Relaxed structures from a DFT study of these cases:
- an O vacancy with added N near the interface of amorphous HfO2 on amorphous In3GaZn2O8
- an O vacancy near the interface of amorphous HfO2 on amorphous In3GaZn2O8

They can include metastable forms and reference structures, such as a clean host or a free molecule. Learned potentials proposed many of the starting structures, and made any amorphous part.

A periodic cell (Ga10Hf40In30NO159Zn20, charge +1), relaxed in r2SCAN:
260
Lattice="11 0 0 0 11 0 0 0 26.6804" pbc="T T T"
In 1.722 9.226 0.209
O 4.352 5.725 0.321
O 5.032 0.015 0.527
Ga 0.831 4.067 0.723
O 3.463 8.251 0.735
In 9.615 1.83 0.947
O 10.492 5.371 0.906
Zn 5.035 1.889 1.061
O 0.421 7.753 1.113
O 6.99 5.29 1.425
Zn 6.894 7.386 1.406
O 7.393 9.633 1.457
O 8.844 7.331 1.578
In 9.581 9.388 1.753
O 0.672 10.193 1.838
O 0.56 2.607 1.907
O 1.938 5.033 1.948
In 1.857 0.936 1.95
In 4.835 9.503 1.96
In 3.647 6.489 2.092
Zn 7.179 0.424 2.199
In 8.868 5.243 2.328
O 3.536 2.158 2.383
Ga 0.714 6.41 2.387
O 9.185 0.396 2.465
O 6.362 2.268 2.547
Zn 5.905 4.127 2.46
O 5.373 7.605 2.748
O 9.115 3.181 2.792
O 3.092 10.417 2.954
Zn 3.01 3.793 3.268
O 2.101 7.273 3.311
O 4.579 5.023 3.481
O 5.784 10.694 3.526
O 10.473 5.92 3.648
In 1.488 9.178 3.579
Zn 4.293 0.898 3.776
O 10.236 9.073 3.849
Zn 7.701 2.416 3.984
In 10.987 3.372 3.977
O 0.623 1.214 4.157
O 7.846 5.656 4.215
In 9.855 0.089 4.484
In 5.744 6.616 4.649
In 9.187 7.39 4.622
O 1.835 3.997 4.748
O 7.244 8.139 4.933
O 7.968 0.712 4.992
O 3.525 1.408 5.424
In 6.576 9.997 5.364
O 9.804 3.771 5.627
O 7.101 3.105 5.732
O 3.822 6.965 5.682
O 1.819 9.34 5.667
Ga 8.052 4.702 5.83
In 1.623 0.633 5.885
In 2.643 5.258 6.184
O 6.288 5.539 6.349
O 4.671 9.843 6.4
O 9.921 7.853 6.516
Ga 3.348 8.528 6.519
O 10.635 10.963 6.472
Zn 5.526 3.623 6.875
Ga 4.218 0.598 6.957
In 7.704 1.455 7.046
Zn 0.305 9.091 6.964
O 7.467 10.378 7.23
O 5.606 1.644 7.445
O 3.847 4.261 7.507
O 8.742 5.341 7.471
O 1.078 5.436 7.524
In 10.493 4.116 7.62
N 2.556 0.251 7.84
Ga 9.127 7.082 7.943
O 1.543 1.433 8.038
O 9.36 2.293 8.014
Zn 6.357 6.089 8.163
O 2.793 8.114 8.231
In 10.412 0.483 8.568
O 6.373 4.117 8.803
O 7.534 7.575 8.753
O 0.467 9.653 8.855
Zn 1.492 6.717 8.995
In 7.028 9.664 9.099
O 10.419 6.995 9.268
Zn 5.49 1.357 9.46
O 7.402 1.333 9.599
In 4.341 4.482 9.554
In 2.613 9.804 9.556
O 5.04 10.442 9.608
Zn 2.148 2.061 9.699
O 9.055 10.048 9.746
In 8.065 3.423 9.76
O 10.088 4.239 9.784
O 5.285 6.444 9.829
O 4.065 2.477 9.994
O 2.665 5.632 10.258
Ga 10.509 8.771 10.285
O 10.516 1.222 10.505
O 1.341 7.997 10.729
Ga 9.835 5.915 10.786
O 2.397 0.444 10.859
In 7.024 7.063 11.019
In 3.776 7.184 11.135
In 8.574 0.597 11.221
O 8.042 5.266 11.165
O 6.668 9.088 11.177
O 1.664 2.983 11.307
O 9.192 7.667 11.333
O 3.578 9.154 11.549
Ga 5.177 10.137 11.568
In 10.61 3.042 11.653
O 8.516 2.705 11.77
Zn 0.805 0.388 11.903
In 3.689 1.95 12.068
O 10.826 9.7 12.077
O 5.538 0.904 12.217
O 4.059 4.094 12.168
In 2.052 4.825 12.17
O 10.884 5.241 12.184
O 5.422 6.777 12.55
In 1.356 8.355 12.809
Zn 8.063 4.223 12.916
O 8.103 10.729 13.019
In 9.142 8.823 13.107
O 10.83 1.508 13.173
O 2.632 6.624 13.199
Ga 5.005 5.139 13.306
O 2.649 1.021 13.625
O 5.215 9.878 13.659
O 6.412 4.105 13.8
O 10.716 7.516 13.877
O 1.217 3.945 13.988
Zn 5.889 8.076 13.991
O 7.738 7.702 14.055
Hf 6.396 0.429 14.231
O 9.212 4.59 14.418
Hf 10.972 5.607 14.411
Zn 3.403 10.374 14.377
Zn 9.795 0.715 14.703
Hf 1.19 2.042 14.725
O 2.254 8.782 14.69
O 4.335 5.317 15.038
O 5.21 1.933 15.073
O 8.1 0.4 15.409
Hf 3.156 7.01 15.382
O 0.505 10.954 15.384
Zn 8.289 6.729 15.571
O 10.432 2.422 15.685
O 4.915 8.005 15.669
Hf 5.837 3.894 15.778
O 1.49 5.94 15.844
O 2.475 2.402 16.243
O 5.863 10.773 16.179
O 9.998 5.963 16.271
O 3.122 10.731 16.317
O 7.494 2.786 16.365
Hf 9.252 3.868 16.443
O 6.976 5.444 16.381
Hf 1.368 9.745 16.686
Hf 4.355 1.218 16.854
O 7.65 7.951 17.045
Hf 5.825 8.948 17.216
Hf 7.802 0.912 17.333
O 4.689 3.4 17.349
O 2.531 7.844 17.302
O 10.816 8.296 17.376
O 0.141 4.116 17.599
Hf 0.653 6.425 17.679
O 9.499 10.685 17.663
Hf 2.018 3.32 17.934
O 8.623 4.643 18.226
O 5.953 1.273 18.322
O 9.239 2.078 18.261
Hf 9.053 8.809 18.335
Hf 7.078 6.024 18.353
O 5.314 7.388 18.423
O 4.504 9.905 18.536
O 7.24 10.032 18.525
O 1.297 10.671 18.483
O 3.37 1.884 18.681
O 2.195 5.19 18.722
O 0.893 2.132 19.131
Hf 10.486 0.561 19.244
Hf 5.248 3.001 19.447
Hf 10.05 3.676 19.442
O 5.984 4.822 19.357
Hf 3.603 8.147 19.362
O 10.678 5.872 19.508
O 8.349 7.19 19.488
O 1.482 7.715 19.732
O 10.014 9.483 20.001
Hf 5.912 10.707 20.047
Hf 2.51 0.664 20.088
O 6.832 2.433 20.509
Hf 1.528 5.779 20.647
O 4.524 1.036 20.732
O 9.827 1.94 20.718
O 8.72 4.498 20.743
O 3.624 6.588 20.66
O 2.726 9.695 20.731
O 5.102 9.043 20.922
O 0.645 0.176 21.009
O 0.497 3.99 21.034
O 4.281 3.688 21.133
Hf 9.294 6.347 21.143
Hf 0.706 9.069 21.193
O 7.353 10.675 21.384
O 2.304 1.919 21.711
O 0.102 6.975 21.886
Hf 7.491 3.476 21.999
Hf 0.326 2.139 22.08
O 8.026 7.611 22.088
Hf 4.4 5.486 22.207
O 6.412 5.197 22.381
O 2.262 5.629 22.538
Hf 4.15 2.142 22.648
Hf 3.906 9.125 22.585
Hf 8.204 9.525 22.66
O 1.961 8.553 22.82
O 10.216 9.401 22.792
O 4.194 0.02 23.116
O 8.857 5.366 23.088
O 6.185 2.354 23.259
O 8.885 2.605 23.291
O 4.795 7.361 23.283
O 4.032 4.047 23.616
O 0.602 0.662 23.719
O 0.433 3.244 23.809
Hf 7.257 6.581 23.799
Hf 1.346 6.855 23.823
O 7.266 8.642 24.259
O 8.599 10.914 24.264
Hf 9.72 4.194 24.541
O 3.21 1.829 24.551
Hf 7.509 1.706 24.691
Hf 10.496 10.247 24.683
O 6.121 0.18 24.933
O 10.929 5.894 24.907
O 3.718 9.188 24.869
O 5.753 5.778 24.988
O 2.793 6.288 25.059
O 0.567 8.49 25.223
Hf 4.115 0.112 25.256
Hf 1.168 1.884 25.26
O 8.053 3.498 25.515
O 8.395 6.259 25.497
Hf 3.86 4.299 25.584
Hf 4.48 7.365 25.578
Hf 7.272 9.87 26.057
O 10.822 0.568 26.193
O 10.601 3.114 26.192
O 9.283 9.137 26.211
O 5.305 3.13 26.323
O 2.174 3.487 26.277
Zn 6.759 4.686 26.297
Hf 10.027 7.096 26.351
O 2.365 0.3 26.492
O 6.029 8.277 26.541
O 7.903 0.956 26.666

A periodic cell (Ga10Hf40In30NO159Zn20, charge +1), relaxed in r2SCAN:
260
Lattice="11 0 0 0 11 0 0 0 26.6804" pbc="T T T"
In 1.704 9.27 0.277
O 4.335 5.728 0.355
O 5.079 10.975 0.532
Ga 0.828 4.121 0.737
O 10.416 5.393 0.841
O 3.433 8.245 0.761
In 9.645 1.845 0.959
Zn 5.074 1.861 1.077
O 0.312 7.856 1.166
O 6.965 5.3 1.426
Zn 6.872 7.388 1.448
O 7.429 9.662 1.5
O 8.806 7.357 1.618
In 9.63 9.393 1.81
O 0.574 2.64 1.913
O 1.852 5.172 1.894
O 0.744 10.263 1.936
In 1.915 1.006 2.023
In 4.812 9.488 1.991
In 3.603 6.399 2.168
Zn 7.226 0.431 2.253
In 8.854 5.265 2.319
O 3.62 2.147 2.409
Ga 0.703 6.519 2.419
O 9.249 0.413 2.49
O 6.444 2.264 2.505
Zn 5.903 4.106 2.455
O 9.137 3.208 2.746
O 5.331 7.572 2.758
O 3.161 10.451 3.052
O 2.089 7.366 3.339
O 4.6 4.958 3.548
O 5.815 10.694 3.546
O 10.473 5.932 3.647
In 1.536 9.281 3.719
Zn 3.285 3.465 3.801
Zn 4.324 0.845 3.928
In 10.987 3.462 3.95
O 10.283 9.128 3.922
Zn 7.762 2.468 3.971
O 7.863 5.626 4.219
O 0.794 1.329 4.279
In 10 0.203 4.521
In 9.211 7.391 4.633
In 5.783 6.611 4.651
O 1.781 4.104 4.771
O 7.284 8.159 4.809
O 8.045 0.744 4.959
O 3.662 1.991 5.299
In 6.675 9.998 5.338
O 6.91 3.108 5.646
O 9.708 3.636 5.598
O 3.832 6.976 5.635
O 1.883 9.407 5.786
Ga 7.971 4.662 5.865
In 1.758 1.225 6.179
In 2.578 5.385 6.18
Zn 5.013 3.115 6.414
O 6.368 5.634 6.357
O 4.769 9.729 6.405
O 10.726 0.097 6.504
O 9.897 7.897 6.535
Ga 3.36 8.501 6.512
Zn 0.266 9.202 6.895
In 7.63 1.514 6.951
O 7.518 10.411 7.206
O 3.845 4.28 7.372
O 0.983 5.555 7.447
O 5.579 1.531 7.458
O 8.802 5.252 7.476
In 10.58 3.973 7.597
Ga 4.522 0.059 7.67
N 2.672 0.313 7.938
O 0.941 2.313 7.902
Ga 9.163 6.998 7.92
O 9.147 2.335 8.059
Zn 6.389 5.953 8.181
O 2.823 8.076 8.239
In 10.338 0.584 8.527
O 7.574 7.519 8.756
O 0.403 9.696 8.821
O 6.349 4.03 8.922
Zn 1.446 6.695 8.959
In 7.133 9.637 9.064
Zn 2.14 1.846 9.342
O 10.417 7.004 9.289
In 4.306 4.464 9.409
O 5.142 10.496 9.385
Zn 5.634 1.598 9.574
In 2.43 9.68 9.565
O 7.437 1.261 9.703
O 3.985 2.438 9.846
In 8.106 3.413 9.755
O 10.111 4.242 9.792
O 5.279 6.415 9.792
O 9.066 10.05 9.781
O 2.658 5.631 10.191
Ga 10.455 8.778 10.259
O 10.523 1.185 10.499
O 2.332 0.427 10.726
O 1.327 8.031 10.701
Ga 9.831 5.904 10.781
In 7.016 7.041 10.964
O 1.692 2.924 11.094
In 3.793 7.16 11.094
O 6.62 9.076 11.097
O 8.056 5.268 11.185
In 8.62 0.589 11.283
O 9.178 7.67 11.341
O 3.608 9.165 11.403
Ga 5.181 10.134 11.532
In 10.65 3.027 11.584
O 8.558 2.705 11.778
Zn 0.819 0.38 11.918
In 3.587 1.936 11.929
O 5.45 0.902 12.115
O 4.046 4.049 12.117
In 2.052 4.776 12.069
O 10.824 9.694 12.096
O 10.918 5.245 12.163
O 5.419 6.754 12.522
In 1.308 8.293 12.798
Zn 8.064 4.205 12.909
O 8.05 10.687 13.027
O 2.625 6.592 13.125
In 9.131 8.799 13.118
O 10.794 1.493 13.152
Ga 4.994 5.099 13.259
O 2.561 0.942 13.49
O 5.193 9.869 13.606
O 6.403 4.08 13.781
O 1.234 3.875 13.892
O 10.692 7.466 13.877
Zn 5.867 8.055 13.968
O 7.719 7.713 14.081
Hf 6.37 0.415 14.23
Zn 3.378 10.355 14.334
O 9.22 4.562 14.409
Hf 10.985 5.55 14.376
O 2.251 8.753 14.635
Zn 9.778 0.703 14.705
Hf 1.183 1.996 14.704
O 4.331 5.306 14.994
O 5.192 1.918 15.056
Hf 3.145 6.993 15.349
O 8.075 0.413 15.404
O 0.487 10.929 15.367
Zn 8.3 6.722 15.572
O 10.44 2.418 15.658
O 4.899 7.994 15.65
Hf 5.826 3.895 15.764
O 1.498 5.884 15.807
O 5.837 10.749 16.146
O 2.463 2.383 16.209
O 10.006 5.944 16.249
O 3.103 10.727 16.265
O 7.484 2.789 16.361
Hf 9.249 3.862 16.445
O 6.969 5.439 16.37
Hf 1.362 9.727 16.689
Hf 4.346 1.201 16.844
O 7.648 7.937 17.05
O 2.488 7.83 17.244
Hf 5.818 8.93 17.201
Hf 7.801 0.921 17.336
O 4.664 3.388 17.324
O 10.8 8.286 17.369
O 0.143 4.107 17.583
Hf 0.65 6.409 17.648
O 9.492 10.689 17.664
Hf 2.028 3.318 17.91
O 9.247 2.091 18.238
O 8.63 4.654 18.217
O 5.952 1.27 18.308
Hf 7.082 6.025 18.346
Hf 9.048 8.81 18.342
O 5.304 7.387 18.415
O 4.495 9.907 18.508
O 7.229 10.029 18.507
O 1.297 10.67 18.468
O 3.367 1.871 18.663
O 2.191 5.185 18.704
O 0.903 2.138 19.118
Hf 10.492 0.57 19.238
O 5.972 4.817 19.32
Hf 5.245 2.999 19.449
Hf 10.061 3.689 19.444
Hf 3.62 8.155 19.398
O 10.687 5.882 19.493
O 8.342 7.194 19.497
O 1.507 7.731 19.736
O 10.023 9.489 19.995
Hf 5.902 10.698 20.034
Hf 2.51 0.676 20.097
O 6.837 2.455 20.502
Hf 1.531 5.789 20.64
O 4.526 1.037 20.725
O 9.835 1.951 20.705
O 8.724 4.512 20.736
O 3.63 6.569 20.655
O 2.725 9.715 20.742
O 5.08 9.031 20.9
O 0.642 0.186 21.006
O 0.499 3.998 21.031
O 4.289 3.688 21.139
Hf 9.29 6.361 21.158
Hf 0.708 9.078 21.201
O 7.338 10.66 21.374
O 2.305 1.923 21.719
O 0.103 6.993 21.873
Hf 7.495 3.496 22.005
Hf 0.323 2.144 22.093
O 8.029 7.631 22.102
Hf 4.389 5.489 22.231
O 6.402 5.206 22.381
O 2.252 5.648 22.539
Hf 3.915 9.128 22.609
Hf 4.157 2.147 22.661
Hf 8.202 9.546 22.679
O 1.969 8.568 22.83
O 10.22 9.408 22.804
O 4.21 0.025 23.122
O 8.835 5.373 23.094
O 6.196 2.365 23.256
O 8.902 2.618 23.283
O 4.82 7.364 23.27
O 4.026 4.046 23.631
O 0.595 0.68 23.732
O 0.449 3.259 23.811
Hf 7.22 6.612 23.801
Hf 1.351 6.875 23.839
O 7.237 8.68 24.264
O 8.61 10.94 24.263
Hf 9.739 4.201 24.536
O 3.216 1.826 24.557
Hf 7.52 1.722 24.699
Hf 10.499 10.253 24.704
O 6.13 0.214 24.945
O 10.904 5.929 24.887
O 3.749 9.19 24.872
O 5.731 5.791 25.012
O 2.798 6.303 25.059
Hf 4.126 0.114 25.274
Hf 1.185 1.892 25.283
O 0.582 8.509 25.256
O 8.06 3.525 25.504
O 8.354 6.329 25.494
Hf 3.869 4.302 25.611
Hf 4.465 7.374 25.645
Hf 7.267 9.899 26.091
O 10.858 0.557 26.219
O 10.613 3.116 26.187
O 9.27 9.165 26.223
O 5.312 3.123 26.334
O 2.171 3.508 26.286
Zn 6.763 4.696 26.298
Hf 9.993 7.112 26.348
O 2.401 0.322 26.527
O 6.033 8.296 26.586
O 7.931 0.967 26.671

A periodic cell (Ga10Hf40In30NO159Zn20, charge +1), relaxed in r2SCAN:
260
Lattice="11 0 0 0 11 0 0 0 26.6804" pbc="T T T"
O 4.342 5.76 0.332
In 1.717 9.264 0.26
O 5.056 0.03 0.516
Ga 0.837 4.103 0.741
O 3.468 8.279 0.729
In 9.626 1.852 0.947
O 10.506 5.413 0.913
Zn 5.06 1.895 1.074
O 0.392 7.809 1.135
O 6.998 5.318 1.427
Zn 6.898 7.407 1.418
O 7.409 9.672 1.477
O 8.844 7.361 1.593
In 9.609 9.409 1.786
O 0.581 2.631 1.914
O 0.694 10.241 1.901
In 1.887 0.975 1.952
O 1.935 5.077 1.984
In 4.856 9.526 1.957
In 3.648 6.529 2.112
Zn 7.205 0.439 2.258
In 8.876 5.281 2.336
O 3.566 2.182 2.412
Zn 5.904 4.138 2.438
Ga 0.722 6.477 2.412
O 9.218 0.426 2.475
O 6.415 2.294 2.504
O 9.136 3.219 2.769
O 5.381 7.628 2.759
O 3.121 10.438 2.935
Zn 3.017 3.817 3.287
O 2.103 7.364 3.31
O 4.592 5.041 3.473
O 5.773 10.73 3.539
O 10.496 5.937 3.669
In 1.525 9.281 3.699
Zn 4.234 0.883 3.831
O 10.257 9.113 3.892
Zn 7.731 2.452 3.957
In 10.985 3.418 3.975
O 7.883 5.653 4.243
O 0.654 1.31 4.27
In 9.919 0.149 4.507
In 5.77 6.6 4.653
In 9.217 7.407 4.657
O 1.849 3.967 4.786
O 7.982 0.713 4.944
O 7.26 8.127 4.906
In 6.604 9.981 5.334
O 3.485 1.396 5.478
O 7.062 3.123 5.68
O 9.799 3.683 5.653
O 3.84 6.957 5.668
O 1.847 9.377 5.771
Ga 8.095 4.676 5.851
In 1.502 1.192 6.206
In 2.612 5.298 6.189
O 6.307 5.528 6.366
O 4.707 9.798 6.371
O 10.618 0.07 6.524
O 9.895 7.939 6.546
Ga 3.355 8.513 6.509
Zn 5.503 3.625 6.848
Ga 4.217 0.516 6.939
In 7.642 1.452 6.955
Zn 0.291 9.195 6.956
O 7.458 10.378 7.213
O 5.581 1.624 7.414
O 3.821 4.255 7.475
O 8.807 5.324 7.461
O 1.019 5.558 7.454
In 10.573 4.019 7.669
Ga 9.142 7.066 7.936
N 2.63 0.393 7.987
O 0.871 2.313 7.962
O 9.108 2.334 8.085
Zn 6.348 6.084 8.175
O 2.833 8.108 8.239
In 10.282 0.553 8.573
O 6.323 4.102 8.804
O 7.535 7.559 8.753
O 0.456 9.736 8.855
Zn 1.466 6.735 8.955
In 7.018 9.662 9.089
O 10.416 7.018 9.28
Zn 5.445 1.319 9.418
Zn 2.122 1.869 9.369
In 4.298 4.466 9.525
In 2.61 9.755 9.548
O 5.016 10.396 9.612
O 7.313 1.25 9.69
In 8.012 3.385 9.749
O 9.031 10.036 9.745
O 10.043 4.246 9.793
O 5.259 6.441 9.825
O 3.984 2.427 9.872
O 2.639 5.643 10.215
Ga 10.49 8.792 10.254
O 10.452 1.179 10.526
O 1.362 8.033 10.683
O 2.322 0.448 10.764
Ga 9.801 5.907 10.773
In 7.001 7.057 11.01
O 1.655 2.929 11.071
In 3.75 7.184 11.127
O 8.008 5.262 11.169
O 6.67 9.085 11.188
In 8.524 0.576 11.257
O 9.181 7.662 11.328
In 10.601 3.025 11.576
O 3.555 9.169 11.57
Ga 5.176 10.123 11.572
O 8.497 2.698 11.76
Zn 0.777 0.383 11.897
In 3.611 1.922 11.948
O 4.042 4.06 12.081
In 2.022 4.769 12.07
O 10.822 9.685 12.074
O 5.465 0.897 12.223
O 10.882 5.224 12.154
O 5.39 6.757 12.542
In 1.336 8.322 12.782
Zn 8.043 4.208 12.906
O 10.802 1.518 13.148
O 2.594 6.576 13.146
In 9.13 8.795 13.101
O 8.097 10.71 13.058
Ga 4.97 5.098 13.262
O 2.584 0.966 13.521
O 5.214 9.857 13.661
O 6.383 4.084 13.784
O 1.236 3.889 13.896
O 10.706 7.477 13.856
Zn 5.873 8.045 13.99
O 7.724 7.685 14.053
Hf 6.364 0.428 14.236
Zn 3.385 10.354 14.33
O 9.21 4.572 14.399
Hf 10.981 5.566 14.368
O 2.244 8.759 14.649
Zn 9.762 0.713 14.671
Hf 1.181 2.004 14.701
O 4.309 5.298 14.995
O 5.187 1.93 15.082
O 8.072 0.439 15.414
Hf 3.135 6.995 15.351
O 0.477 10.94 15.358
Zn 8.293 6.724 15.568
O 10.434 2.428 15.653
O 4.895 7.982 15.669
Hf 5.814 3.903 15.77
O 1.49 5.891 15.812
O 2.458 2.389 16.215
O 10.002 5.953 16.238
O 5.839 10.764 16.17
O 3.099 10.731 16.267
O 7.477 2.809 16.371
Hf 9.249 3.869 16.433
O 6.949 5.458 16.371
Hf 1.356 9.739 16.674
Hf 4.336 1.205 16.85
O 7.645 7.955 17.039
Hf 5.815 8.943 17.202
Hf 7.794 0.933 17.336
O 4.65 3.411 17.338
O 2.486 7.834 17.255
O 10.796 8.296 17.364
O 0.141 4.12 17.581
Hf 0.646 6.421 17.644
O 9.486 10.7 17.663
Hf 2.028 3.331 17.908
O 9.247 2.103 18.235
O 8.629 4.668 18.209
O 5.944 1.284 18.313
Hf 7.076 6.034 18.343
Hf 9.044 8.822 18.335
O 5.305 7.401 18.424
O 4.489 9.921 18.513
O 7.226 10.039 18.517
O 1.291 10.682 18.463
O 3.361 1.885 18.667
O 2.188 5.199 18.706
O 0.898 2.151 19.118
Hf 10.49 0.581 19.23
O 5.979 4.826 19.333
Hf 5.239 3.01 19.442
Hf 10.057 3.699 19.432
Hf 3.611 8.168 19.383
O 10.685 5.892 19.491
O 8.341 7.204 19.486
O 1.5 7.741 19.737
O 10.016 9.497 19.995
Hf 5.903 10.716 20.036
Hf 2.503 0.689 20.092
O 6.832 2.451 20.496
Hf 1.532 5.799 20.635
O 4.52 1.055 20.724
O 9.826 1.962 20.699
O 8.719 4.521 20.729
O 3.629 6.588 20.652
O 2.721 9.726 20.737
O 5.081 9.05 20.902
O 0.636 0.2 21.002
O 0.492 4.011 21.03
O 4.287 3.704 21.135
Hf 9.296 6.369 21.139
Hf 0.705 9.089 21.193
O 7.333 10.675 21.384
O 2.299 1.941 21.715
O 0.105 6.998 21.874
Hf 7.492 3.496 21.988
Hf 0.315 2.162 22.08
O 8.03 7.632 22.09
Hf 4.399 5.506 22.216
O 6.414 5.216 22.381
O 2.26 5.652 22.533
Hf 4.151 2.165 22.65
Hf 3.907 9.149 22.594
Hf 8.209 9.544 22.666
O 1.965 8.578 22.824
O 10.225 9.417 22.797
O 4.198 0.047 23.113
O 8.862 5.389 23.082
O 6.192 2.373 23.25
O 8.902 2.627 23.271
O 4.805 7.382 23.273
O 4.036 4.067 23.624
O 0.604 0.69 23.722
O 0.44 3.27 23.811
Hf 7.259 6.604 23.799
Hf 1.352 6.879 23.825
O 7.272 8.665 24.265
O 8.616 10.936 24.256
Hf 9.728 4.221 24.537
O 3.214 1.851 24.557
Hf 7.526 1.722 24.677
Hf 10.51 10.266 24.69
O 6.133 0.206 24.925
O 10.932 5.924 24.907
O 3.743 9.213 24.858
O 5.757 5.808 24.999
O 2.804 6.317 25.052
O 0.582 8.516 25.242
Hf 4.126 0.135 25.258
Hf 1.175 1.915 25.263
O 8.051 3.524 25.49
O 8.401 6.285 25.497
Hf 3.865 4.331 25.596
Hf 4.487 7.395 25.592
Hf 7.283 9.907 26.073
O 10.844 0.589 26.2
O 10.605 3.146 26.198
O 9.289 9.167 26.221
O 2.177 3.522 26.289
Zn 6.771 4.707 26.299
O 5.302 3.167 26.352
Hf 10.029 7.127 26.352
O 2.382 0.324 26.505
O 7.926 0.979 26.645
O 6.038 8.31 26.559
